Relaxed structures from a DFT study of the ligand transfer Cl* + Al(CH3)3 → CH3* + AlCl(CH3)2, which hands CH3 to a top Cu atom (originally bonded to 4 Cl) on CuCl2(001)

They can include metastable forms and reference structures, such as a clean host or a free molecule. Learned potentials proposed many of the starting structures, and made any amorphous part.

A slab (AlC3Cl60Cu30H9, net moment 30 μB), relaxed in r2SCAN+rVV10 with the first 30 atoms held:
103
Lattice="13.0369 0 0 -2.5868 12.7777 0 0 0 27.5" pbc="T T F"
Cl 9.778 0.508 6
Cl 6.129 1.36 6
Cl 2.48 2.212 6.001
Cl 11.868 3.064 6
Cl 8.219 3.916 6
Cl 4.57 4.767 6.001
Cl 0.921 5.619 6
Cl 10.309 6.471 6
Cl 6.66 7.323 6.001
Cl 3.011 8.175 6
Cl -0.638 9.027 6
Cl 8.75 9.879 6
Cl 5.101 10.73 6
Cl 1.452 11.582 6
Cl -2.197 12.434 6.001
Cu 4.473 0.582 7.36
Cu 0.824 1.434 7.36
Cu 10.212 2.286 7.36
Cu 6.563 3.138 7.36
Cu 2.914 3.989 7.36
Cu -0.735 4.841 7.36
Cu 8.653 5.693 7.36
Cu 5.004 6.545 7.36
Cu 1.355 7.397 7.36
Cu 10.743 8.249 7.36
Cu 7.094 9.1 7.36
Cu 3.445 9.952 7.36
Cu -0.204 10.804 7.36
Cu 9.184 11.656 7.36
Cu 5.535 12.508 7.36
Cl 12.205 0.656 8.718
Cl 8.557 1.506 8.719
Cl 4.907 2.359 8.718
Cl 1.257 3.212 8.718
Cl 10.645 4.063 8.718
Cl 6.997 4.915 8.718
Cl 3.347 5.768 8.718
Cl -0.301 6.619 8.718
Cl 9.086 7.472 8.719
Cl 5.439 8.322 8.72
Cl 1.79 9.174 8.719
Cl -1.86 10.027 8.718
Cl 7.529 10.877 8.72
Cl 3.881 11.728 8.72
Cl 0.23 12.582 8.718
Cl 4.866 0.263 11.736
Cl 1.209 1.111 11.737
Cl 10.601 1.969 11.747
Cl 6.946 2.829 11.737
Cl 3.296 3.66 11.721
Cl -0.357 4.532 11.739
Cl 9.028 5.384 11.74
Cl 5.394 6.216 11.73
Cl 1.738 7.089 11.736
Cl 11.128 7.935 11.725
Cl 0.194 10.492 11.733
Cl 7.457 8.807 11.809
Cl 3.846 9.635 11.767
Cl 9.571 11.345 11.755
Cl 5.936 12.178 11.768
Cu 12.595 0.343 13.108
Cu 8.933 1.207 13.096
Cu 5.289 2.05 13.095
Cu 1.638 2.894 13.087
Cu 11.032 3.749 13.103
Cu 7.368 4.613 13.094
Cu 3.719 5.442 13.067
Cu 0.086 6.309 13.099
Cu 9.474 7.159 13.09
Cu 5.836 7.963 13.149
Cu 2.178 8.858 13.109
Cu -1.473 9.719 13.075
Cu 4.22 11.457 13.075
Cu 0.611 12.274 13.09
Cu 7.945 10.56 13.168
Cl 7.255 0.449 14.437
Cl 2.069 4.674 14.441
Cl 4.14 7.204 14.438
Cl 9.919 8.937 14.44
Cl 3.63 1.272 14.451
Cl -0.014 2.125 14.458
Cl 9.369 2.981 14.458
Cl 5.72 3.829 14.455
Cl 11.458 5.535 14.454
Cl 7.807 6.392 14.463
Cl 0.519 8.084 14.462
Cl 2.612 10.64 14.47
Cl -1.036 11.487 14.452
Cl 8.37 12.345 14.495
Cl 6.235 9.789 14.57
H 6.533 12.372 16.883
H 8.534 8.301 17.015
H 4.055 8.648 17.079
Al 6.406 9.762 17.134
H 8.981 10.016 17.068
H 4.857 11.833 17.103
H 5.309 7.403 17.237
C 8.28 9.271 17.45
C 5.893 11.652 17.393
C 5.026 8.417 17.523
H 8.443 9.192 18.53
H 5.981 11.833 18.471
H 4.898 8.429 18.613

A slab (AlC3Cl60Cu30H9, net moment 30 μB), relaxed in r2SCAN+rVV10 with the first 30 atoms held:
103
Lattice="13.0369 0 0 -2.5868 12.7777 0 0 0 27.5" pbc="T T F"
Cl 9.778 0.508 6
Cl 6.129 1.36 6
Cl 2.48 2.212 6.001
Cl 11.868 3.064 6
Cl 8.219 3.916 6
Cl 4.57 4.767 6.001
Cl 0.921 5.619 6
Cl 10.309 6.471 6
Cl 6.66 7.323 6.001
Cl 3.011 8.175 6
Cl -0.638 9.027 6
Cl 8.75 9.879 6
Cl 5.101 10.73 6
Cl 1.452 11.582 6
Cl -2.197 12.434 6.001
Cu 4.473 0.582 7.36
Cu 0.824 1.434 7.36
Cu 10.212 2.286 7.36
Cu 6.563 3.138 7.36
Cu 2.914 3.989 7.36
Cu -0.735 4.841 7.36
Cu 8.653 5.693 7.36
Cu 5.004 6.545 7.36
Cu 1.355 7.397 7.36
Cu 10.743 8.249 7.36
Cu 7.094 9.1 7.36
Cu 3.445 9.952 7.36
Cu -0.204 10.804 7.36
Cu 9.184 11.656 7.36
Cu 5.535 12.508 7.36
Cl 12.204 0.657 8.717
Cl 8.554 1.509 8.717
Cl 4.906 2.36 8.718
Cl 1.257 3.213 8.718
Cl 10.644 4.065 8.718
Cl 6.998 4.914 8.72
Cl 3.349 5.767 8.719
Cl -0.302 6.62 8.717
Cl 9.088 7.469 8.72
Cl 5.439 8.322 8.72
Cl 1.789 9.175 8.718
Cl -1.861 10.027 8.717
Cl 7.528 10.878 8.719
Cl 3.878 11.73 8.717
Cl 0.229 12.583 8.717
Cl 4.863 0.271 11.74
Cl 1.206 1.125 11.737
Cl 10.597 1.97 11.724
Cl 3.3 3.678 11.745
Cl -0.353 4.537 11.736
Cl 1.74 7.087 11.738
Cl 11.146 7.936 11.737
Cl 3.835 9.635 11.745
Cl 0.192 10.496 11.73
Cl 9.563 11.346 11.74
Cl 5.92 12.183 11.734
Cl 6.943 2.823 11.753
Cl 9.018 5.393 11.804
Cl 5.41 6.225 11.769
Cl 7.489 8.77 11.766
Cu 12.589 0.347 13.097
Cu 8.936 1.189 13.079
Cu 5.286 2.046 13.106
Cu 1.64 2.899 13.1
Cu 11.029 3.749 13.081
Cu 3.722 5.461 13.096
Cu 0.077 6.316 13.094
Cu 5.779 8.048 13.08
Cu 2.168 8.863 13.102
Cu -1.472 9.729 13.078
Cu 7.917 10.558 13.111
Cu 4.259 11.425 13.097
Cu 0.617 12.274 13.093
Cu 7.395 4.567 13.161
Cu 9.524 7.151 13.151
Cl 9.379 2.964 14.435
Cl 4.137 7.249 14.444
Cl 9.913 8.97 14.446
Cl -1.042 11.501 14.448
Cl 7.287 0.421 14.458
Cl 3.629 1.271 14.46
Cl -0.023 2.127 14.457
Cl 5.711 3.82 14.482
Cl 2.069 4.681 14.456
Cl 11.457 5.527 14.46
Cl 0.511 8.085 14.461
Cl 6.253 9.79 14.472
Cl 2.604 10.643 14.456
Cl 8.346 12.346 14.456
Cl 7.832 6.377 14.572
H 7.602 3.59 16.836
H 10.384 7.102 16.927
H 5.39 6.128 17.018
H 6.001 7.797 16.955
Al 7.992 6.138 17.149
H 9.299 3.908 17.245
C 8.268 4.215 17.435
C 6.147 6.813 17.403
H 9.263 8.401 17.353
C 9.493 7.346 17.512
H 8.052 3.998 18.487
H 6.007 6.905 18.487
H 9.764 7.225 18.567

A slab (CCl59Cu30H3, net moment 28 μB), relaxed in r2SCAN+rVV10 with the first 30 atoms held:
93
Lattice="13.0369 0 0 -2.5868 12.7777 0 0 0 27.5" pbc="T T F"
Cl 9.778 0.508 6
Cl 6.129 1.36 6
Cl 2.48 2.212 6.001
Cl 11.868 3.064 6
Cl 8.219 3.916 6
Cl 4.57 4.767 6.001
Cl 0.921 5.619 6
Cl 10.309 6.471 6
Cl 6.66 7.323 6.001
Cl 3.011 8.175 6
Cl -0.638 9.027 6
Cl 8.75 9.879 6
Cl 5.101 10.73 6
Cl 1.452 11.582 6
Cl -2.197 12.434 6.001
Cu 4.473 0.582 7.36
Cu 0.824 1.434 7.36
Cu 10.212 2.286 7.36
Cu 6.563 3.138 7.36
Cu 2.914 3.989 7.36
Cu -0.735 4.841 7.36
Cu 8.653 5.693 7.36
Cu 5.004 6.545 7.36
Cu 1.355 7.397 7.36
Cu 10.743 8.249 7.36
Cu 7.094 9.1 7.36
Cu 3.445 9.952 7.36
Cu -0.204 10.804 7.36
Cu 9.184 11.656 7.36
Cu 5.535 12.508 7.36
Cl 12.196 0.666 8.708
Cl 8.553 1.507 8.718
Cl 4.908 2.358 8.72
Cl 1.259 3.212 8.718
Cl 10.643 4.066 8.718
Cl 6.997 4.914 8.72
Cl 3.352 5.765 8.722
Cl -0.299 6.617 8.72
Cl 9.083 7.472 8.722
Cl 5.44 8.321 8.722
Cl 1.789 9.173 8.719
Cl -1.855 10.021 8.714
Cl 7.536 10.87 8.731
Cl 3.879 11.731 8.719
Cl 0.23 12.582 8.719
Cl 9.813 11.321 11.569
Cl 4.866 0.262 11.745
Cl 1.267 1.135 11.736
Cl 10.574 1.986 11.719
Cl -0.35 4.528 11.748
Cl 3.782 9.653 11.741
Cl 5.885 12.2 11.674
Cl 6.931 2.834 11.759
Cl 3.316 3.675 11.766
Cl 9.006 5.406 11.774
Cl 5.391 6.255 11.847
Cl 1.752 7.065 11.768
Cl 11.111 7.923 11.76
Cl 0.199 10.47 11.763
Cl 7.281 8.867 12.041
Cu 7.775 11.025 12.45
Cu 12.594 0.284 13.036
Cu 4.092 11.518 12.977
Cu 8.967 1.183 13.112
Cu 5.267 2.065 13.103
Cu 1.634 2.899 13.105
Cu 11.063 3.715 13.128
Cu 7.396 4.583 13.15
Cu 3.716 5.437 13.144
Cu 0.084 6.297 13.116
Cu 2.114 8.893 13.082
Cu -1.536 9.742 13.078
Cu 0.567 12.29 13.084
Cu 9.505 7.128 13.172
Cu 5.829 7.919 13.369
Cl 8.256 12.291 14.295
Cl 7.29 0.388 14.43
Cl -0.052 2.09 14.419
H 5.7 10.138 14.374
Cl 3.635 1.26 14.467
Cl 9.378 2.963 14.473
Cl 5.732 3.801 14.501
Cl 2.062 4.654 14.495
Cl 11.48 5.503 14.482
Cl 0.531 8.062 14.483
Cl 9.967 8.887 14.516
Cl 2.599 10.638 14.474
Cl -1.07 11.502 14.455
Cl 7.876 6.31 14.566
Cl 4.16 7.186 14.584
C 6.224 9.256 14.74
H 7.305 9.347 14.725
H 5.822 8.879 15.675
